Relaxed structures from a DFT study of Cu(CH3C(O)CHC(CH2)O)(acac) adsorbed on Al-terminated θ-CuAl2(001)

They can include metastable forms and reference structures, such as a clean host or a free molecule. Learned potentials proposed many of the starting structures, and made any amorphous part.

A slab (Al80C10Cu31H13O4), relaxed in rev-vdW-DF2 with the first 60 atoms held:
138
Lattice="13.5152 0 0 0 13.5152 0 0 0 25" pbc="T T F"
Al 2.275 0.068 6
Al 5.474 0.428 6
Al 13.447 2.275 6
Al 3.131 2.635 6
Al 7.681 2.771 6
Al 10.88 3.131 6
Al 5.338 4.978 6
Al 8.537 5.338 6
Al 13.087 5.474 6
Al 2.771 5.834 6
Al 10.744 7.681 6
Al 0.428 8.041 6
Al 4.978 8.177 6
Al 8.177 8.537 6
Al 2.635 10.384 6
Al 5.834 10.744 6
Al 10.384 10.88 6
Al 0.068 11.24 6
Al 8.041 13.087 6
Al 11.24 13.447 6
Cu 0 0 7.218
Cu 9.461 1.352 7.218
Cu 5.406 2.703 7.218
Cu 1.352 4.055 7.218
Cu 10.812 5.406 7.218
Cu 6.758 6.758 7.218
Cu 2.703 8.109 7.218
Cu 12.164 9.461 7.218
Cu 8.109 10.812 7.218
Cu 4.055 12.164 7.218
Al 3.987 0.924 8.435
Al 7.186 1.284 8.435
Al 11.736 1.419 8.435
Al 1.419 1.779 8.435
Al 9.393 3.627 8.435
Al 12.591 3.987 8.435
Al 3.627 4.122 8.435
Al 6.826 4.482 8.435
Al 1.284 6.33 8.435
Al 4.482 6.69 8.435
Al 9.033 6.826 8.435
Al 12.232 7.186 8.435
Al 6.69 9.033 8.435
Al 9.889 9.393 8.435
Al 0.924 9.529 8.435
Al 4.122 9.889 8.435
Al 12.096 11.736 8.435
Al 1.779 12.096 8.435
Al 6.33 12.232 8.435
Al 9.529 12.591 8.435
Cu 0 0 9.653
Cu 9.461 1.352 9.653
Cu 5.406 2.703 9.653
Cu 1.352 4.055 9.653
Cu 10.812 5.406 9.653
Cu 6.758 6.758 9.653
Cu 2.703 8.109 9.653
Cu 12.164 9.461 9.653
Cu 8.109 10.812 9.653
Cu 4.055 12.164 9.653
Al 8.532 5.258 10.74
Al 2.294 0.089 10.812
Al 5.462 0.435 10.829
Al 13.408 2.306 10.757
Al 3.13 2.636 10.828
Al 7.686 2.773 10.838
Al 5.263 5.014 10.779
Al 0.39 8.012 10.834
Al 4.989 8.197 10.793
Al 5.843 10.717 10.806
Al 10.378 10.88 10.802
Al 0.102 11.221 10.787
Al 7.998 13.109 10.776
Al 11.225 13.434 10.787
Al 10.865 3.175 10.866
Al 13.071 5.472 10.86
Al 2.723 5.856 10.872
Al 10.754 7.685 10.858
Al 8.182 8.572 10.884
Al 2.654 10.376 10.862
Cu 0.041 0.017 12.089
Cu 9.463 1.445 12.144
Cu 1.328 4.067 12.13
Cu 10.835 5.427 12.114
Cu 6.731 6.782 12.133
Cu 2.678 8.137 12.143
Cu 12.104 9.487 12.144
Cu 8.122 10.849 12.093
Cu 4.052 12.144 12.13
Cu 5.422 2.722 12.161
Al 8.988 6.839 12.895
Al 11.863 1.538 12.961
Al 6.935 4.477 12.972
Al 4.384 9.793 13.046
Al 3.907 0.932 13.092
Al 7.158 1.154 13.066
Al 1.425 1.811 13.094
Al 3.645 4.226 13.078
Al 1.134 6.41 13.113
Al 4.456 6.721 13.121
Al 0.894 9.596 13.087
Al 12.126 11.844 13.056
Al 1.768 12.059 13.09
Al 6.311 12.197 13.108
Al 9.533 12.731 13.051
Al 12.658 4.093 13.41
Al 6.913 9.032 13.438
Al 9.849 3.518 13.479
Al 10.057 10.168 13.479
Al 11.629 7.591 13.635
O 8.179 4.065 14.323
O 9.825 7.632 14.268
Cu 13.122 6.084 14.883
C 9.485 8.911 14.999
O 12.139 4.317 15.159
C 7.974 9.003 15.169
C 10.77 3.779 15.312
O 12.221 7.927 15.352
C 8.515 4.775 15.502
H 6.826 6.109 15.471
H 7.75 9.98 15.637
H 11.594 1.808 15.743
C 9.792 4.726 15.931
H 7.622 8.229 15.877
C 10.897 2.537 16.193
C 7.36 5.436 16.165
H 9.921 2.045 16.328
C 10.251 8.897 16.268
C 11.496 8.387 16.415
H 6.632 4.681 16.508
H 10.061 5.295 16.83
H 7.697 6.018 17.032
H 9.756 9.312 17.149
H 11.295 2.807 17.188
H 13.195 8.815 17.649
C 12.228 8.29 17.715
H 12.449 7.236 17.953
H 11.642 8.718 18.538

A slab (Al80C10Cu31H13O4), relaxed in rev-vdW-DF2 with the first 60 atoms held:
138
Lattice="13.5152 0 0 0 13.5152 0 0 0 25" pbc="T T F"
Al 2.275 0.068 6
Al 5.474 0.428 6
Al 13.447 2.275 6
Al 3.131 2.635 6
Al 7.681 2.771 6
Al 10.88 3.131 6
Al 5.338 4.978 6
Al 8.537 5.338 6
Al 13.087 5.474 6
Al 2.771 5.834 6
Al 10.744 7.681 6
Al 0.428 8.041 6
Al 4.978 8.177 6
Al 8.177 8.537 6
Al 2.635 10.384 6
Al 5.834 10.744 6
Al 10.384 10.88 6
Al 0.068 11.24 6
Al 8.041 13.087 6
Al 11.24 13.447 6
Cu 0 0 7.218
Cu 9.461 1.352 7.218
Cu 5.406 2.703 7.218
Cu 1.352 4.055 7.218
Cu 10.812 5.406 7.218
Cu 6.758 6.758 7.218
Cu 2.703 8.109 7.218
Cu 12.164 9.461 7.218
Cu 8.109 10.812 7.218
Cu 4.055 12.164 7.218
Al 3.987 0.924 8.435
Al 7.186 1.284 8.435
Al 11.736 1.419 8.435
Al 1.419 1.779 8.435
Al 9.393 3.627 8.435
Al 12.591 3.987 8.435
Al 3.627 4.122 8.435
Al 6.826 4.482 8.435
Al 1.284 6.33 8.435
Al 4.482 6.69 8.435
Al 9.033 6.826 8.435
Al 12.232 7.186 8.435
Al 6.69 9.033 8.435
Al 9.889 9.393 8.435
Al 0.924 9.529 8.435
Al 4.122 9.889 8.435
Al 12.096 11.736 8.435
Al 1.779 12.096 8.435
Al 6.33 12.232 8.435
Al 9.529 12.591 8.435
Cu 0 0 9.653
Cu 9.461 1.352 9.653
Cu 5.406 2.703 9.653
Cu 1.352 4.055 9.653
Cu 10.812 5.406 9.653
Cu 6.758 6.758 9.653
Cu 2.703 8.109 9.653
Cu 12.164 9.461 9.653
Cu 8.109 10.812 9.653
Cu 4.055 12.164 9.653
Al 2.285 0.09 10.812
Al 5.556 0.402 10.782
Al 13.409 2.316 10.784
Al 3.138 2.626 10.824
Al 7.72 2.8 10.761
Al 5.358 4.977 10.84
Al 8.554 5.357 10.834
Al 13.067 5.492 10.802
Al 2.805 5.845 10.836
Al 10.706 7.682 10.782
Al 0.399 8.027 10.809
Al 4.995 8.165 10.795
Al 2.625 10.38 10.848
Al 5.816 10.702 10.781
Al 0.062 11.25 10.83
Al 11.233 13.444 10.848
Al 10.859 3.133 10.912
Al 8.177 8.472 10.905
Al 10.356 10.88 10.868
Al 8.143 13.027 10.947
Cu 13.509 0.028 12.124
Cu 9.482 1.329 12.067
Cu 5.421 2.684 12.114
Cu 1.4 4.096 12.115
Cu 6.796 6.711 12.144
Cu 2.694 8.113 12.137
Cu 12.125 9.485 12.126
Cu 8.048 10.664 12.082
Cu 4.06 12.13 12.128
Cu 10.758 5.374 12.163
Al 7.074 4.334 12.981
Al 1.086 6.41 13.038
Al 4.351 9.793 13.035
Al 11.929 11.794 13.028
Al 3.968 0.912 13.072
Al 7.256 1.334 13.131
Al 1.462 1.797 13.078
Al 12.66 4.057 13.08
Al 3.696 4.207 13.08
Al 4.512 6.709 13.12
Al 0.909 9.579 13.085
Al 1.755 12.059 13.081
Al 6.314 12.348 13.053
Al 11.9 1.583 13.192
Al 12.052 7.233 13.169
Al 9.902 9.315 13.247
Al 9.018 6.657 13.385
Al 9.577 3.439 13.455
Al 6.803 8.865 13.467
Al 10.011 13.272 13.961
Cu 8.124 11.355 14.334
O 10.939 1.186 14.775
O 9.891 10.143 14.913
C 10.083 2.322 15.211
O 7.465 8.697 15.175
H 7.278 6.055 15.318
O 8.938 12.966 15.414
C 8.27 6.485 15.488
C 8.339 7.877 15.727
C 8.794 1.826 15.773
H 11.797 3.505 15.849
C 8.305 0.557 15.915
H 6.353 13.194 16.045
H 8.959 5.862 16.064
C 10.085 9.587 16.116
H 8.193 2.61 16.245
C 10.863 3.098 16.269
H 12.083 10.287 16.414
C 9.422 8.453 16.495
H 10.264 3.941 16.647
C 7.064 0.235 16.683
C 11.118 10.273 16.948
H 6.571 1.138 17.063
H 11.121 2.446 17.122
H 10.822 11.324 17.093
H 9.757 7.919 17.385
H 7.316 13.093 17.532
H 11.246 9.793 17.926

A slab (Al80C10Cu31H13O4), relaxed in rev-vdW-DF2 with the first 60 atoms held:
138
Lattice="13.5152 0 0 0 13.5152 0 0 0 25" pbc="T T F"
Al 2.275 0.068 6
Al 5.474 0.428 6
Al 13.447 2.275 6
Al 3.131 2.635 6
Al 7.681 2.771 6
Al 10.88 3.131 6
Al 5.338 4.978 6
Al 8.537 5.338 6
Al 13.087 5.474 6
Al 2.771 5.834 6
Al 10.744 7.681 6
Al 0.428 8.041 6
Al 4.978 8.177 6
Al 8.177 8.537 6
Al 2.635 10.384 6
Al 5.834 10.744 6
Al 10.384 10.88 6
Al 0.068 11.24 6
Al 8.041 13.087 6
Al 11.24 13.447 6
Cu 0 0 7.218
Cu 9.461 1.352 7.218
Cu 5.406 2.703 7.218
Cu 1.352 4.055 7.218
Cu 10.812 5.406 7.218
Cu 6.758 6.758 7.218
Cu 2.703 8.109 7.218
Cu 12.164 9.461 7.218
Cu 8.109 10.812 7.218
Cu 4.055 12.164 7.218
Al 3.987 0.924 8.435
Al 7.186 1.284 8.435
Al 11.736 1.419 8.435
Al 1.419 1.779 8.435
Al 9.393 3.627 8.435
Al 12.591 3.987 8.435
Al 3.627 4.122 8.435
Al 6.826 4.482 8.435
Al 1.284 6.33 8.435
Al 4.482 6.69 8.435
Al 9.033 6.826 8.435
Al 12.232 7.186 8.435
Al 6.69 9.033 8.435
Al 9.889 9.393 8.435
Al 0.924 9.529 8.435
Al 4.122 9.889 8.435
Al 12.096 11.736 8.435
Al 1.779 12.096 8.435
Al 6.33 12.232 8.435
Al 9.529 12.591 8.435
Cu 0 0 9.653
Cu 9.461 1.352 9.653
Cu 5.406 2.703 9.653
Cu 1.352 4.055 9.653
Cu 10.812 5.406 9.653
Cu 6.758 6.758 9.653
Cu 2.703 8.109 9.653
Cu 12.164 9.461 9.653
Cu 8.109 10.812 9.653
Cu 4.055 12.164 9.653
Al 0.14 11.208 10.722
Al 2.301 0.107 10.792
Al 5.452 0.464 10.847
Al 13.44 2.273 10.796
Al 3.126 2.632 10.808
Al 7.659 2.765 10.806
Al 10.894 3.102 10.78
Al 5.285 5 10.795
Al 8.516 5.282 10.753
Al 0.401 8.009 10.802
Al 4.976 8.21 10.813
Al 8.245 8.549 10.815
Al 2.648 10.381 10.821
Al 5.84 10.749 10.817
Al 8.001 13.102 10.772
Al 13.069 5.465 10.878
Al 2.718 5.841 10.857
Al 10.776 7.676 10.889
Al 10.386 10.893 10.894
Al 11.232 13.454 10.872
Cu 0.046 0.064 12.073
Cu 9.421 1.359 12.127
Cu 5.38 2.72 12.117
Cu 10.827 5.378 12.117
Cu 6.758 6.808 12.127
Cu 2.676 8.114 12.133
Cu 12.114 9.444 12.135
Cu 4.021 12.211 12.144
Cu 1.29 4.036 12.158
Cu 8.176 10.827 12.218
Al 6.308 12.401 12.949
Al 1.623 1.724 13.046
Al 12.448 3.571 13.047
Al 9.324 3.669 13.028
Al 9.044 6.903 12.956
Al 12.273 11.757 12.982
Al 3.598 4.174 13.08
Al 6.84 4.531 13.054
Al 1.108 6.38 13.084
Al 4.453 6.653 13.082
Al 6.591 9.102 13.058
Al 0.876 9.526 13.107
Al 4.109 9.904 13.119
Al 1.737 12.042 13.06
Al 7.214 1.597 13.312
Al 4.149 0.916 13.427
Al 12.145 7.185 13.375
Al 11.572 0.972 13.481
Al 10.005 9.736 13.524
Al 8.932 12.877 13.456
O 9.656 8.041 14.305
Cu 10.968 12.491 14.822
C 10.876 7.459 15.009
O 6.993 1.547 15.115
H 9.965 5.472 15.123
O 10.554 10.468 15.134
O 8.738 12.849 15.315
C 4.708 1.076 15.505
C 6.088 0.71 15.584
H 4.524 2.153 15.608
C 10.407 6.237 15.782
C 11.497 8.431 15.937
C 11.364 9.77 15.997
H 4.011 0.456 16.079
C 7.755 12.392 16.074
C 6.488 12.953 16.105
H 11.263 5.765 16.289
H 8.326 10.332 16.26
H 12.74 11.358 16.433
H 9.66 6.518 16.545
H 12.172 7.973 16.665
H 5.732 12.412 16.677
C 8.063 11.185 16.906
C 12.087 10.642 16.971
H 8.948 11.384 17.531
H 7.221 10.913 17.552
H 11.379 11.237 17.574
H 12.715 10.054 17.652
